Relaxed structures from a DFT study of Ni(CH2CHCH2)Cp adsorbed on Al/Ni-terminated NiAl(110) precovered with 12.8 Al per nm²

They can include metastable forms and reference structures, such as a clean host or a free molecule. Learned potentials proposed many of the starting structures, and made any amorphous part.

A slab (Al44C8H10Ni33), relaxed in rev-vdW-DF2 with the first 32 atoms held:
95
Lattice="9.9787 0 0 -3.3262 9.408 0 0 0 27.5" pbc="T T F"
Ni 0 0 6
Al 2.495 0 6
Ni 4.989 0 6
Al 7.484 0 6
Al -0.832 2.352 6
Ni 1.663 2.352 6
Al 4.158 2.352 6
Ni 6.652 2.352 6
Ni -1.663 4.704 6
Al 0.832 4.704 6
Ni 3.326 4.704 6
Al 5.821 4.704 6
Al -2.495 7.056 6
Ni 0 7.056 6
Al 2.495 7.056 6
Ni 4.989 7.056 6
Al 0.832 1.176 8.037
Ni 3.326 1.176 8.037
Al 5.821 1.176 8.037
Ni 8.316 1.176 8.037
Ni 0 3.528 8.037
Al 2.495 3.528 8.037
Ni 4.989 3.528 8.037
Al 7.484 3.528 8.037
Al -0.832 5.88 8.037
Ni 1.663 5.88 8.037
Al 4.158 5.88 8.037
Ni 6.653 5.88 8.037
Ni -1.663 8.232 8.037
Al 0.832 8.232 8.037
Ni 3.326 8.232 8.037
Al 5.821 8.232 8.037
Al 7.49 0.002 10.037
Al 9.146 2.343 10.035
Al 4.16 2.361 10.035
Ni 6.653 2.351 10.035
Al 5.815 4.701 10.035
Ni 9.976 -0.001 10.083
Ni 1.664 2.353 10.075
Ni -1.657 4.711 10.063
Al 0.845 4.723 10.081
Ni 3.329 4.705 10.083
Al 2.483 7.04 10.084
Al -2.482 7.073 10.085
Ni 0 7.057 10.082
Ni 4.989 7.056 10.077
Al -0.845 9.39 10.083
Ni 1.658 9.402 10.064
Ni 3.363 1.214 12.039
Ni 8.342 1.153 12.042
Ni -0.032 3.495 12.037
Ni 4.963 3.551 12.04
Ni 6.628 5.831 12.046
Ni 3.349 8.277 12.048
Al 0.86 1.173 12.13
Al 5.844 1.203 12.086
Al 2.469 3.53 12.134
Al 7.464 3.5 12.082
Al -0.848 5.857 12.12
Al 4.146 5.905 12.137
Al 5.832 8.206 12.136
Al 0.848 8.256 12.12
Ni 1.651 5.89 12.207
Ni -1.652 8.222 12.212
Al 7.418 0.054 14.116
Al 4.247 2.309 14.094
Al 9.073 2.397 14.085
Al 5.887 4.639 14.114
Al 2.655 0.209 14.165
Al 0.672 4.506 14.166
Al 7.346 6.834 14.168
Al 2.625 7.271 14.171
Al 3.239 4.762 14.627
Al -0.006 7.061 14.569
Al -3.237 9.345 14.618
Al 6.668 2.348 15.282
H 8.054 4.289 16.613
H 5.078 0.466 16.728
H 9.159 1.961 16.913
H 4.13 2.956 17.268
C 5.269 1.05 17.627
C 7.763 4.183 17.662
C 4.752 2.352 17.926
Ni 6.832 2.381 17.945
C 8.842 2.034 17.958
H 7.268 5.057 18.091
C 8.46 3.282 18.509
H 9.205 1.242 18.617
C 6.023 0.623 18.766
H 3.239 9.091 18.841
C 5.142 2.684 19.269
H 8.49 3.443 19.591
C 5.899 1.614 19.792
H 4.914 3.619 19.775
H 6.374 1.579 20.769

A slab (Al44C8H10Ni33), relaxed in rev-vdW-DF2 with the first 32 atoms held:
95
Lattice="9.9787 0 0 -3.3262 9.408 0 0 0 27.5" pbc="T T F"
Ni 0 0 6
Al 2.495 0 6
Ni 4.989 0 6
Al 7.484 0 6
Al -0.832 2.352 6
Ni 1.663 2.352 6
Al 4.158 2.352 6
Ni 6.652 2.352 6
Ni -1.663 4.704 6
Al 0.832 4.704 6
Ni 3.326 4.704 6
Al 5.821 4.704 6
Al -2.495 7.056 6
Ni 0 7.056 6
Al 2.495 7.056 6
Ni 4.989 7.056 6
Al 0.832 1.176 8.037
Ni 3.326 1.176 8.037
Al 5.821 1.176 8.037
Ni 8.316 1.176 8.037
Ni 0 3.528 8.037
Al 2.495 3.528 8.037
Ni 4.989 3.528 8.037
Al 7.484 3.528 8.037
Al -0.832 5.88 8.037
Ni 1.663 5.88 8.037
Al 4.158 5.88 8.037
Ni 6.653 5.88 8.037
Ni -1.663 8.232 8.037
Al 0.832 8.232 8.037
Ni 3.326 8.232 8.037
Al 5.821 8.232 8.037
Al 4.164 2.356 10.035
Al 0.833 4.711 10.034
Ni 3.326 4.704 10.041
Al 5.819 4.696 10.034
Al 2.488 7.053 10.034
Ni 0 0 10.081
Ni 4.989 0 10.075
Al 7.497 0.018 10.082
Ni 1.659 2.346 10.065
Al 9.135 2.333 10.082
Ni 6.651 2.353 10.083
Ni -1.663 4.704 10.075
Al -2.482 7.074 10.082
Ni 0.001 7.055 10.083
Ni 4.994 7.061 10.066
Al -0.845 9.39 10.082
Ni 3.35 1.22 12.042
Ni 5.017 3.508 12.034
Ni 0.033 3.564 12.04
Ni 6.619 5.843 12.04
Ni 1.636 5.9 12.032
Ni 3.303 8.189 12.04
Al 0.848 1.199 12.119
Al 5.833 1.152 12.135
Al 7.511 3.523 12.133
Al 2.514 3.555 12.094
Al -0.858 5.884 12.134
Al 4.139 5.854 12.097
Al 5.805 8.209 12.118
Al 0.818 8.256 12.133
Ni 8.329 1.167 12.211
Ni -1.676 8.241 12.212
Al 4.107 2.4 14.101
Al 0.891 4.673 14.096
Al 5.766 4.729 14.097
Al 2.536 7.016 14.096
Al 2.63 0.22 14.167
Al -0.669 2.551 14.166
Al 7.322 6.855 14.164
Al 4.024 9.189 14.163
Al 0.001 -0.001 14.571
Al 6.746 2.283 14.648
Al -0.097 7.121 14.648
Al 3.327 4.712 15.207
H 4.801 6.729 16.337
H 2.026 2.783 16.562
C 4.631 6.511 17.396
C 2.274 3.271 17.503
H 6.171 4.992 17.484
H 2.76 7.596 17.468
H 0.617 4.759 17.757
Ni 3.461 4.977 17.863
C 3.475 7.002 18.043
H 4.157 2.227 18.128
C 5.406 5.528 18.052
C 1.509 4.283 18.157
C 3.376 2.948 18.355
H 5.541 5.56 19.137
H 3.463 7.141 19.128
C 2.082 4.498 19.463
C 3.217 3.677 19.588
H 1.723 5.214 20.198
H 3.897 3.643 20.435

A slab (Al44C8H10Ni33), relaxed in rev-vdW-DF2 with the first 32 atoms held:
95
Lattice="9.9787 0 0 -3.3262 9.408 0 0 0 27.5" pbc="T T F"
Ni 0 0 6
Al 2.495 0 6
Ni 4.989 0 6
Al 7.484 0 6
Al -0.832 2.352 6
Ni 1.663 2.352 6
Al 4.158 2.352 6
Ni 6.652 2.352 6
Ni -1.663 4.704 6
Al 0.832 4.704 6
Ni 3.326 4.704 6
Al 5.821 4.704 6
Al -2.495 7.056 6
Ni 0 7.056 6
Al 2.495 7.056 6
Ni 4.989 7.056 6
Al 0.832 1.176 8.037
Ni 3.326 1.176 8.037
Al 5.821 1.176 8.037
Ni 8.316 1.176 8.037
Ni 0 3.528 8.037
Al 2.495 3.528 8.037
Ni 4.989 3.528 8.037
Al 7.484 3.528 8.037
Al -0.832 5.88 8.037
Ni 1.663 5.88 8.037
Al 4.158 5.88 8.037
Ni 6.653 5.88 8.037
Ni -1.663 8.232 8.037
Al 0.832 8.232 8.037
Ni 3.326 8.232 8.037
Al 5.821 8.232 8.037
Ni 0.002 0.001 10.036
Al 7.485 0.007 10.035
Al 9.139 2.347 10.035
Al -2.487 7.06 10.035
Al -0.832 9.402 10.036
Ni 4.99 0.001 10.077
Ni 6.653 2.35 10.083
Ni 1.668 2.359 10.064
Al 4.17 2.369 10.084
Ni -1.663 4.704 10.075
Al 0.845 4.723 10.083
Ni 3.326 4.704 10.082
Al 5.807 4.685 10.082
Al 2.483 7.039 10.085
Ni 4.985 7.048 10.062
Ni 0 7.059 10.083
Ni 3.292 1.14 12.047
Ni 8.285 1.194 12.039
Ni -0.023 3.481 12.039
Ni 6.673 5.922 12.038
Ni -1.633 8.214 12.04
Ni 3.364 8.271 12.046
Al 0.814 1.146 12.087
Al 5.794 1.179 12.138
Al 2.477 3.505 12.12
Al 7.473 3.552 12.135
Al -0.819 5.854 12.13
Al 4.174 5.904 12.12
Al 0.86 8.231 12.135
Al 5.841 8.26 12.081
Ni 4.976 3.537 12.208
Ni 1.677 5.873 12.213
Al 2.426 0.043 14.112
Al -0.763 2.285 14.093
Al 7.416 7.113 14.085
Al 4.243 9.368 14.114
Al 4 2.158 14.17
Al 0.689 4.484 14.164
Al 5.955 4.921 14.167
Al 2.658 7.262 14.168
Al 6.569 2.415 14.631
Al 3.32 4.709 14.569
Al 0.089 6.993 14.621
Al -3.312 9.401 15.277
H 5.251 7.51 16.632
H 1.331 2.097 16.677
H -2.177 7.147 16.921
H 8.667 2.253 17.29
C 0.857 1.741 17.589
C 5.272 7.834 17.677
C -0.531 1.844 17.929
Ni -3.257 9.258 17.938
C -2.334 7.438 17.964
H 4.293 8.056 18.108
C 6.343 7.443 18.523
H -1.467 7.331 18.619
C 1.524 1.153 18.71
H 2.585 0.917 18.754
C 9.287 1.379 19.279
H 6.204 7.38 19.606
C 0.571 0.977 19.765
H 8.343 1.319 19.815
H 0.775 0.538 20.739

A slab (Al44C8H10Ni33), relaxed in rev-vdW-DF2 with the first 32 atoms held:
95
Lattice="9.9787 0 0 -3.3262 9.408 0 0 0 27.5" pbc="T T F"
Ni 0 0 6
Al 2.495 0 6
Ni 4.989 0 6
Al 7.484 0 6
Al -0.832 2.352 6
Ni 1.663 2.352 6
Al 4.158 2.352 6
Ni 6.652 2.352 6
Ni -1.663 4.704 6
Al 0.832 4.704 6
Ni 3.326 4.704 6
Al 5.821 4.704 6
Al -2.495 7.056 6
Ni 0 7.056 6
Al 2.495 7.056 6
Ni 4.989 7.056 6
Al 0.832 1.176 8.037
Ni 3.326 1.176 8.037
Al 5.821 1.176 8.037
Ni 8.316 1.176 8.037
Ni 0 3.528 8.037
Al 2.495 3.528 8.037
Ni 4.989 3.528 8.037
Al 7.484 3.528 8.037
Al -0.832 5.88 8.037
Ni 1.663 5.88 8.037
Al 4.158 5.88 8.037
Ni 6.653 5.88 8.037
Ni -1.663 8.232 8.037
Al 0.832 8.232 8.037
Ni 3.326 8.232 8.037
Al 5.821 8.232 8.037
Al 0.838 4.707 10.034
Al 2.494 7.048 10.034
Al -2.493 7.063 10.034
Ni 0 7.056 10.042
Al -0.838 9.404 10.034
Ni 4.993 0.005 10.066
Al 7.496 0.018 10.082
Al 9.134 2.334 10.082
Ni 1.663 2.352 10.075
Al 4.171 2.369 10.082
Ni 6.652 2.352 10.081
Ni 3.325 4.704 10.082
Al 5.808 4.685 10.082
Ni 8.311 4.698 10.066
Ni 4.99 7.055 10.075
Ni -3.325 9.407 10.083
Ni 3.302 1.131 12.041
Ni 0.023 3.57 12.04
Ni 1.691 5.86 12.031
Ni 6.686 5.916 12.039
Ni 3.293 8.195 12.04
Ni -1.69 8.252 12.032
Al 0.818 1.199 12.134
Al 5.805 1.152 12.118
Al 2.508 3.503 12.134
Al 7.5 3.55 12.118
Al -0.813 5.906 12.097
Al 4.185 5.874 12.133
Al 0.813 8.205 12.096
Al 5.794 8.236 12.134
Ni 8.302 1.184 12.211
Ni 5.002 3.517 12.213
Al 0.786 4.744 14.096
Al -2.44 7.027 14.095
Al 2.441 7.08 14.095
Al -0.789 9.363 14.1
Al 4.023 2.13 14.166
Al -0.699 2.571 14.165
Al 5.984 4.902 14.165
Al 3.996 9.207 14.164
Al 9.882 0.066 14.65
Al 6.652 2.351 14.571
Al 3.422 4.634 14.648
Al -0.002 7.05 15.2
H 1.444 9.053 16.367
H -1.41 5.161 16.516
C 1.283 8.807 17.422
H 2.706 0.426 17.519
C -1.075 5.566 17.469
H 2.867 7.333 17.473
H 0.839 4.46 17.843
Ni 0.159 7.232 17.86
H 7.296 7.041 17.982
C 2.089 7.835 18.055
C 0.114 9.251 18.081
C 0.09 5.168 18.192
C -1.767 6.528 18.267
H 2.224 7.846 19.139
H 0.1 9.37 19.168
C 0.047 5.8 19.488
C -1.088 6.629 19.534
H 0.798 5.695 20.267
H -1.374 7.282 20.354

A slab (Al44C8H10Ni33), relaxed in rev-vdW-DF2 with the first 32 atoms held:
95
Lattice="9.9787 0 0 -3.3262 9.408 0 0 0 27.5" pbc="T T F"
Ni 0 0 6
Al 2.495 0 6
Ni 4.989 0 6
Al 7.484 0 6
Al -0.832 2.352 6
Ni 1.663 2.352 6
Al 4.158 2.352 6
Ni 6.652 2.352 6
Ni -1.663 4.704 6
Al 0.832 4.704 6
Ni 3.326 4.704 6
Al 5.821 4.704 6
Al -2.495 7.056 6
Ni 0 7.056 6
Al 2.495 7.056 6
Ni 4.989 7.056 6
Al 0.832 1.176 8.037
Ni 3.326 1.176 8.037
Al 5.821 1.176 8.037
Ni 8.316 1.176 8.037
Ni 0 3.528 8.037
Al 2.495 3.528 8.037
Ni 4.989 3.528 8.037
Al 7.484 3.528 8.037
Al -0.832 5.88 8.037
Ni 1.663 5.88 8.037
Al 4.158 5.88 8.037
Ni 6.653 5.88 8.037
Ni -1.663 8.232 8.037
Al 0.832 8.232 8.037
Ni 3.326 8.232 8.037
Al 5.821 8.232 8.037
Al 7.484 0.007 10.036
Ni 9.976 0.001 10.045
Al 9.139 2.349 10.035
Al -2.491 7.058 10.032
Al -0.834 9.403 10.032
Ni 4.989 0.002 10.078
Ni 1.665 2.359 10.065
Al 4.168 2.373 10.082
Ni 6.651 2.353 10.08
Al 0.844 4.722 10.08
Ni 3.325 4.707 10.084
Al 5.806 4.688 10.083
Ni 8.314 4.704 10.076
Al 2.483 7.04 10.083
Ni -0.001 7.057 10.076
Ni 4.984 7.051 10.066
Ni 3.291 1.139 12.039
Ni 8.286 1.195 12.032
Ni -0.025 3.488 12.039
Ni 6.675 5.928 12.046
Ni -1.641 8.211 12.017
Al 0.812 1.154 12.104
Al 5.794 1.184 12.133
Al 2.478 3.507 12.117
Al 7.467 3.552 12.131
Al -0.819 5.858 12.128
Al 4.173 5.903 12.121
Al 0.856 8.226 12.128
Ni 3.359 8.271 12.05
Al 5.837 8.259 12.102
Ni 4.977 3.538 12.214
Ni 1.672 5.875 12.208
Al 2.465 0.016 14.091
Al -0.807 2.345 14.099
Al 7.454 7.085 14.108
Al 4.19 9.382 14.117
Al 3.987 2.156 14.163
Al 0.715 4.481 14.163
Al 5.951 4.929 14.168
Al 2.662 7.242 14.169
Al 6.545 2.425 14.648
Al 3.333 4.698 14.579
Al 0.104 6.979 14.631
Al 0.006 0.019 15.064
C 0.06 0.248 17.445
H 1.42 2.049 17.375
H 9.045 0.695 17.489
C 1.304 0.979 17.539
C 2.373 0.046 17.718
H 3.433 0.286 17.706
C 7.024 8.294 17.78
H 6.306 7.481 17.857
C -1.53 8.165 17.892
H -0.992 7.232 18.039
Ni 1.147 0.023 19.398
H 1.243 2.439 20.605
C 1.495 1.396 20.807
C 0.466 0.478 21.148
H 2.524 1.215 21.131
C -2.514 8.51 21.144
H 9.398 0.794 21.18
H 6.679 7.755 21.21
H -1.525 8.19 21.486
